Ba3AsBr3 (Pm-3m)

This crystal was derived from Sr3SbBr3 (Pm-3m; itself a constructed crystal) by replacing Sb by As, then replacing Sr by Ba.

Method
Structure relaxed by r2SCAN in our DFT code. Also run on that structure: the hybrid HSE06 (VASP). Relaxed separately: PBEsol (VASP) and the machine-learned potential PET-OMat-S.

Computing times, on virtual CPUs of a shared AMD EPYC server
Method | k-points | One run
r2SCAN (our DFT code) | 4×4×4 | 18 s on 1 CPU
PBEsol (VASP) | 4×4×4 | not given
r2SCAN+D3(BJ) (our DFT code) | 4×4×4 | 12 s on 1 CPU
MS0 (VASP) | 4×4×4 | not given
HSE06 (VASP) | 2×2×2 | not given
DD-r2SCANH (VASP) | 2×2×2 | not given
PET-OMat-S | n/a | under 1 s on 1 CPU
One run is the wall time to compute the 7-atom cell from scratch, at fixed geometry with those k-points, plus any analysis of its bands, orbitals and charges, which differs between methods. One run of DD-r2SCANH (VASP) leaves out the run for its permittivity.

The formation energy's elemental references include the Br2 molecule.

Structure
The crystal is cubic (Pm-3m). Its primitive cell in extended XYZ format, in Å:
7
Lattice="6.6196 0 0 0 6.6196 0 0 0 6.6196" pbc="T T T"
Br 3.31 0 0
Br 0 3.31 0
Br 0 0 3.31
Ba 0 3.31 3.31
Ba 3.31 0 3.31
Ba 3.31 3.31 0
As 3.31 3.31 3.31

Ba has 2 As at 3.31 and 4 Br at 3.31 Å.

Properties
Band gap (eV): r2SCAN gives 1.22, HSE06 gives 1.60, PBEsol gives 0.78
Formation energy (eV/atom): r2SCAN gives −2.226, PBEsol gives −1.957, PET-OMat-S gives −1.942
Volume per atom (Å³): r2SCAN gives 41.44, PBEsol gives 39.61, PET-OMat-S gives 42.28
Bulk modulus (GPa): PBEsol gives 29, PET-OMat-S gives 24
Harmonic-mean electron mass (m_e): r2SCAN gives 0.415, PBEsol gives 0.361
Harmonic-mean hole mass (m_e): r2SCAN gives 0.38, PBEsol gives 0.31

In r2SCAN the gap is direct; the valence edge is mainly As p; the conduction edge is mainly Ba d. The hybrid DD-r2SCANH in the program VASP disagrees on the band gap, giving 2.32 eV.

Stability
At 0 K, r2SCAN finds no imaginary vibration at the zone centre, though PBEsol finds a vibration that is very soft or unstable.